Relaxed structures: Ag(001) on Mo2N(101) (anti-anatase structure)

The metal film is strained to fit the substrate, and the learned potential PET-MAD placed it. DFT then relaxed the substrate's upper half and the film's two nearest planes, with the rest of the film rigid.

The substrate's slab alone (48 Mo and 24 N atoms), relaxed in r2SCAN+rVV10:
72
Lattice="-3.6351 -7.6785 0 8.1097 -3.8392 0 0 0 29.4723" pbc="T T F"
N 4.987 -9.421 5.5
N 1.841 -5.582 5.5
N 6.805 -5.582 5.5
N 3.659 -1.743 5.5
Mo 0.931 -7.499 5.693
Mo 5.895 -7.499 5.693
Mo 2.749 -3.659 5.693
Mo 7.712 -3.659 5.693
N -0.752 -6.705 6.407
N 4.211 -6.705 6.407
N 1.065 -2.866 6.407
N 6.029 -2.866 6.407
Mo 3.347 -8.648 6.519
Mo 0.201 -4.809 6.519
Mo 5.165 -4.809 6.519
Mo 2.019 -0.969 6.519
Mo -2.34 -5.95 7.386
Mo 2.624 -5.95 7.386
Mo -0.522 -2.111 7.386
Mo 4.441 -2.111 7.386
Mo 0.314 -7.211 8.244
Mo 5.278 -7.211 8.244
Mo 2.132 -3.372 8.244
Mo 7.096 -3.372 8.244
Mo 2.838 -8.403 9.161
N -1.331 -6.433 9.241
N 3.633 -6.433 9.241
Mo -0.308 -4.564 9.161
Mo 4.655 -4.564 9.161
N 0.487 -2.593 9.241
N 5.451 -2.593 9.241
Mo 1.509 -0.725 9.161
Mo 5.12 -9.474 10.222
N 1.153 -7.596 10.17
N 6.117 -7.596 10.17
Mo 1.974 -5.634 10.222
Mo 6.938 -5.634 10.222
N 2.971 -3.756 10.17
N 7.934 -3.756 10.17
Mo 3.792 -1.795 10.222
Mo 2.65 -10.638 11.188
Mo -0.538 -6.784 11.164
Mo 4.46 -6.788 11.172
Mo 1.28 -2.945 11.153
Mo 2.217 -8.122 11.957
Mo -0.938 -4.264 12.013
Mo 4.057 -4.276 11.955
Mo 0.871 -0.427 12.003
Mo 1.364 -5.34 12.832
Mo -0.504 -9.158 12.906
N 0.469 -7.315 12.874
N 2.306 -3.483 12.853
N 5.498 -7.346 12.956
N 7.328 -3.534 12.973
Mo 4.578 -9.19 13.052
Mo 6.426 -5.428 13.092
Mo 3.837 -6.592 13.931
Mo 5.724 -2.813 13.981
Mo 0.821 -2.734 14.033
Mo -0.93 -6.388 14.07
Mo 1.528 -7.758 14.549
Mo 3.374 -3.888 14.525
Mo -3.266 -7.724 14.675
Mo -1.815 -3.901 14.802
Mo 3.847 -9.167 15.436
Mo 1.509 -5.466 15.527
Mo 5.575 -5.339 15.484
N -0.362 -4.956 15.527
Mo 3.119 -1.598 15.465
N 1.79 -9.305 15.721
N 1.166 -1.518 15.662
N 3.605 -5.45 15.771

The substrate's slab alone (48 Mo and 24 N atoms), relaxed in r2SCAN+rVV10:
72
Lattice="-3.6351 -7.6785 0 8.1097 -3.8392 0 0 0 29.4723" pbc="T T F"
N 4.987 -9.421 5.5
N 1.841 -5.582 5.5
N 6.805 -5.582 5.5
N 3.659 -1.743 5.5
Mo 0.931 -7.499 5.693
Mo 5.895 -7.499 5.693
Mo 2.749 -3.659 5.693
Mo 7.712 -3.659 5.693
N -0.752 -6.705 6.407
N 4.211 -6.705 6.407
N 1.065 -2.866 6.407
N 6.029 -2.866 6.407
Mo 3.347 -8.648 6.519
Mo 0.201 -4.809 6.519
Mo 5.165 -4.809 6.519
Mo 2.019 -0.969 6.519
Mo -2.34 -5.95 7.386
Mo 2.624 -5.95 7.386
Mo -0.522 -2.111 7.386
Mo 4.441 -2.111 7.386
Mo 0.314 -7.211 8.244
Mo 5.278 -7.211 8.244
Mo 2.132 -3.372 8.244
Mo 7.096 -3.372 8.244
Mo 2.838 -8.403 9.161
N -1.331 -6.433 9.241
N 3.633 -6.433 9.241
Mo -0.308 -4.564 9.161
Mo 4.655 -4.564 9.161
N 0.487 -2.593 9.241
N 5.451 -2.593 9.241
Mo 1.509 -0.725 9.161
Mo 5.12 -9.474 10.222
N 1.153 -7.596 10.17
N 6.117 -7.596 10.17
Mo 1.974 -5.634 10.222
Mo 6.938 -5.634 10.222
N 2.971 -3.756 10.17
N 7.934 -3.756 10.17
Mo 3.792 -1.795 10.222
Mo 2.629 -10.613 11.166
Mo -0.517 -6.774 11.166
Mo 4.447 -6.774 11.166
Mo 1.301 -2.934 11.166
Mo -2.754 -8.091 11.987
Mo 2.21 -8.091 11.987
Mo -0.936 -4.252 11.987
Mo 4.027 -4.252 11.987
Mo -0.43 -9.193 12.933
Mo 4.534 -9.193 12.933
N 0.499 -7.336 12.924
N 5.463 -7.336 12.924
Mo 1.388 -5.354 12.933
Mo 6.351 -5.354 12.933
N 2.317 -3.497 12.924
N 7.28 -3.497 12.924
Mo -1.033 -6.592 14.031
Mo 3.93 -6.592 14.031
Mo 0.784 -2.752 14.031
Mo 5.748 -2.752 14.031
Mo -3.404 -7.725 14.634
Mo 1.56 -7.725 14.634
Mo -1.586 -3.886 14.634
Mo 3.377 -3.886 14.634
Mo 4.132 -9.127 15.43
Mo 0.985 -5.288 15.43
Mo 5.949 -5.288 15.43
Mo 2.803 -1.449 15.43
N 2.22 -9.211 15.7
N -0.926 -5.371 15.7
N 4.037 -5.371 15.7
N 0.891 -1.532 15.7

The strained film alone (36 Ag atoms), relaxed in r2SCAN+rVV10:
36
Lattice="-3.6351 -7.6785 0 8.1097 -3.8392 0 0 0 29.4723" pbc="T T F"
Ag 3.711 -9.979 17.958
Ag 1.008 -8.699 17.958
Ag -1.695 -7.419 17.958
Ag 4.923 -7.419 17.958
Ag 2.219 -6.139 17.958
Ag -0.484 -4.86 17.958
Ag 6.135 -4.86 17.958
Ag 3.431 -3.58 17.958
Ag 0.728 -2.3 17.958
Ag 2.966 -8.059 19.941
Ag 0.263 -6.779 19.941
Ag -2.44 -5.499 19.941
Ag 4.178 -5.499 19.941
Ag 1.474 -4.219 19.941
Ag -1.229 -2.94 19.941
Ag 5.389 -2.94 19.941
Ag 2.686 -1.66 19.941
Ag -0.017 -0.38 19.941
Ag 3.714 -9.976 21.963
Ag 1.011 -8.696 21.963
Ag -1.693 -7.417 21.963
Ag 4.926 -7.417 21.963
Ag 2.222 -6.137 21.963
Ag -0.481 -4.857 21.963
Ag 6.137 -4.857 21.963
Ag 3.434 -3.577 21.963
Ag 0.731 -2.298 21.963
Ag 2.968 -8.056 24
Ag 0.265 -6.777 24
Ag -2.438 -5.497 24
Ag 4.18 -5.497 24
Ag 1.477 -4.217 24
Ag -1.227 -2.938 24
Ag 5.392 -2.938 24
Ag 2.688 -1.658 24
Ag -0.015 -0.378 24
